Relaxed surfaces of YP2In (P3m1)

Miller indices refer to the conventional cell with roughly a = 4.1 Å, c = 6.9 Å. A slab's termination, or an adsorbate's site, needn't be the most stable one. Unless it was free, the lattice is the bulk crystal's, which may come from another functional.

A (01-11) slab (10 In, 20 P and 10 Y atoms), relaxed in r2SCAN+rVV10 with the first 18 atoms held:
40
Lattice="7.9315 0 0 2.1156 7.9147 0 0 0 31.022" pbc="T T F"
P 1.952 1.598 12.807
P 3.01 5.556 12.807
Y 4.134 3.135 13.247
Y 5.192 7.092 13.247
P 5.735 0.587 13.43
P 6.793 4.544 13.43
In 7.79 2.158 13.939
In 8.848 6.115 13.939
P 4.067 3.153 15.952
P 5.125 7.11 15.952
Y 5.192 0.732 16.392
Y 6.25 4.69 16.392
P 7.851 2.142 16.574
P 8.909 6.099 16.574
In 1.974 3.712 17.083
In 3.032 7.67 17.083
P 5.125 0.75 19.096
P 6.183 4.707 19.096
In 8.022 6.351 8.393
P 7.716 0.02 9.494
P 8.771 4.059 9.481
Y 2.04 1.594 10.131
Y 3.143 5.509 10.189
P 5.773 6.952 10.199
P 4.573 3.002 10.325
In 5.671 0.705 10.824
In 6.662 4.48 10.816
Y 7.318 2.284 19.58
P 2.011 3.7 19.654
Y 8.352 6.249 19.695
P 3.088 7.653 19.668
In 3.028 1.294 20.253
In 4.1 5.27 20.257
P 7.382 2.214 22.39
P 8.448 6.275 22.386
Y 1.665 3.874 22.461
Y 2.804 7.651 22.472
In 5.05 2.845 22.705
P 3.011 1.364 22.817
P 4.153 5.209 22.821

A (11-20) slab (7 In, 14 P and 7 Y atoms), relaxed in r2SCAN+rVV10:
28
Lattice="6.7918 0 0 0 7.095 0 0 0 27.5889" pbc="T T F"
P 5.49 5.766 7.299
P 1.728 1.221 7.73
Y 0.015 3.462 7.877
In 3.255 6.318 8.04
Y 6.659 6.991 9.493
P 5.327 2.287 9.672
In 2.856 2.373 9.706
P 1.762 4.755 9.684
P 5.314 5.905 11.669
P 1.681 1.179 11.764
Y 6.616 3.517 11.766
In 2.869 5.95 11.818
In 2.826 2.326 13.794
P 5.277 2.353 13.794
P 1.671 4.71 13.794
Y 6.583 7.072 13.794
P 1.681 1.179 15.825
Y 6.616 3.517 15.823
In 2.869 5.95 15.771
P 5.314 5.905 15.92
P 5.327 2.287 17.917
In 2.856 2.373 17.882
P 1.762 4.755 17.905
Y 6.659 6.991 18.096
In 3.255 6.318 19.549
Y 0.015 3.462 19.712
P 1.728 1.221 19.859
P 5.49 5.766 20.29

A (01-11) slab (5 In, 10 P and 5 Y atoms), relaxed in r2SCAN+rVV10 with the first 6 atoms held:
20
Lattice="4.0963 0 0 -2.0481 7.6625 0 0 0 29.0092" pbc="T T F"
In 2.048 5.326 11.926
P 2.048 1.473 13.939
Y 0 3.184 14.379
P 2.048 5.389 14.561
In 0 6.969 15.07
P 0 3.115 17.083
P 0 5.854 7.571
Y 2.048 7.611 8.194
P 2.048 2.026 8.363
In 0 3.65 8.642
P 2.048 7.52 10.878
Y 2.048 1.616 11.181
P 0 3.768 11.494
Y 2.048 4.866 17.441
P 0 7.023 17.664
In 0 0.889 18.069
P 2.048 4.996 20.345
In 2.048 2.589 20.406
Y 0 6.713 20.355
P 0 1.096 20.754

A (01-11) slab (5 In, 10 P and 5 Y atoms), relaxed in r2SCAN+rVV10 with the first 6 atoms held:
20
Lattice="4.0963 0 0 -2.0481 7.6625 0 0 0 29.0092" pbc="T T F"
In 2.048 5.326 11.926
P 2.048 1.473 13.939
Y 0 3.184 14.379
P 2.048 5.389 14.561
In 0 6.969 15.07
P 0 3.115 17.083
P 0 5.881 7.628
Y 2.048 7.612 8.189
P 2.048 2.045 8.357
In 0 3.648 8.652
P 2.048 7.522 10.878
Y 2.048 1.619 11.176
P 0 3.77 11.497
Y 2.049 4.859 17.464
P 0 6.993 17.662
In 0 0.885 18.063
In 2.046 2.628 20.239
P 2.047 5.041 20.405
Y 0.001 6.76 20.384
P -0.002 1.131 20.741

A (01-12) slab (6 In, 12 P and 6 Y atoms), relaxed in r2SCAN+rVV10 with the first 12 atoms held:
24
Lattice="4.0963 0 0 0 9.8218 0 0 0 29.4856" pbc="T T F"
P 2.048 7.194 12.023
In 0 8.854 12
Y 0 5.047 12.556
P 2.048 3.285 12.687
In 2.048 1.594 14.453
P 0 9.757 14.476
Y 2.048 7.61 15.009
P 0 5.847 15.14
P 2.048 2.498 16.929
In 0 4.157 16.906
Y 0 0.35 17.462
P 2.048 8.41 17.593
P 2.048 7.38 7.416
Y 0 8.927 7.911
In 2.048 6.084 9.549
P 0 4.479 9.683
P 0 0.655 10.076
Y 2.048 2.548 10.177
P 0 5.019 19.337
In 2.048 6.686 19.423
Y 2.048 3.007 19.669
P 0 1.305 20.102
In 0 8.908 21.212
P 2.048 7.578 21.81

A (11-22) slab (7 In, 14 P and 7 Y atoms), relaxed in r2SCAN+rVV10 with the first 10 atoms held:
28
Lattice="7.095 0 0 0 7.9315 0 0 0 27.7637" pbc="T T F"
P 2.365 5.205 12.31
P 1.182 1.421 12.42
In 4.73 6.202 12.912
Y 3.547 2.546 13.098
P 5.912 4.147 14.064
P 4.73 0.363 14.174
In 1.182 5.144 14.665
Y 0 1.488 14.852
P 2.365 3.089 15.818
P 1.182 7.237 15.928
P 0.997 3.945 8.882
P 2.383 7.511 8.933
Y 3.295 4.978 9.728
In 2.026 1.95 9.769
In 4.606 0.242 10.001
P 4.626 2.635 10.451
P 5.915 6.193 10.543
In 1.109 7.152 11.22
Y 7.009 3.74 11.426
In 4.724 4.005 16.529
Y 3.53 0.548 16.738
P 5.959 1.962 17.411
P 4.619 6.152 17.729
Y 7.057 7.332 18.277
In 1.076 2.973 18.369
P 2.21 0.848 19.263
P 0.854 5.086 19.645
Y 3.084 6.386 19.854

A (01-11) slab (15 In, 30 P and 15 Y atoms), relaxed in r2SCAN+rVV10 with the first 27 atoms held:
60
Lattice="7.9315 0 0 3.1734 11.8721 0 0 0 31.022" pbc="T T F"
P 1.952 1.598 12.807
P 3.01 5.556 12.807
P 4.067 9.513 12.807
Y 4.134 3.135 13.247
Y 5.192 7.092 13.247
Y 6.25 11.05 13.247
P 5.735 0.587 13.43
P 6.793 4.544 13.43
P 7.851 8.502 13.43
In 7.79 2.158 13.939
In 8.848 6.115 13.939
In 9.906 10.073 13.939
P 4.067 3.153 15.952
P 5.125 7.11 15.952
P 6.183 11.068 15.952
Y 5.192 0.732 16.392
Y 6.25 4.69 16.392
Y 7.308 8.647 16.392
P 7.851 2.142 16.574
P 8.909 6.099 16.574
P 9.966 10.056 16.574
In 1.974 3.712 17.083
In 3.032 7.67 17.083
In 4.09 11.627 17.083
P 5.125 0.75 19.096
P 6.183 4.707 19.096
P 7.241 8.665 19.096
In 9.104 10.292 8.841
P 9.797 7.982 9.428
P 7.706 0.038 9.483
P 8.825 4.022 9.478
Y 2.04 1.714 10.128
Y 3.065 5.469 10.146
P 6.895 10.877 10.131
Y 4.224 9.409 10.185
P 4.588 3.047 10.331
P 5.616 6.936 10.34
In 6.747 4.558 10.698
In 5.697 0.825 10.857
In 7.699 8.309 10.854
Y 7.318 2.296 19.577
Y 9.431 10.182 19.576
P 2.019 3.699 19.664
Y 8.347 6.256 19.699
P 3.097 7.647 19.677
P 4.142 11.596 19.654
In 2.997 1.333 20.16
In 4.123 5.272 20.304
In 5.16 9.143 20.297
P 8.403 6.306 22.34
P 7.38 2.221 22.386
P 9.54 10.152 22.381
Y 3.838 11.686 22.41
Y 1.585 3.966 22.452
Y 2.744 7.636 22.469
In 5.105 2.938 22.711
In 7.191 10.656 22.673
P 3.143 1.251 22.787
P 4.088 5.177 22.876
P 5.147 9.238 22.858
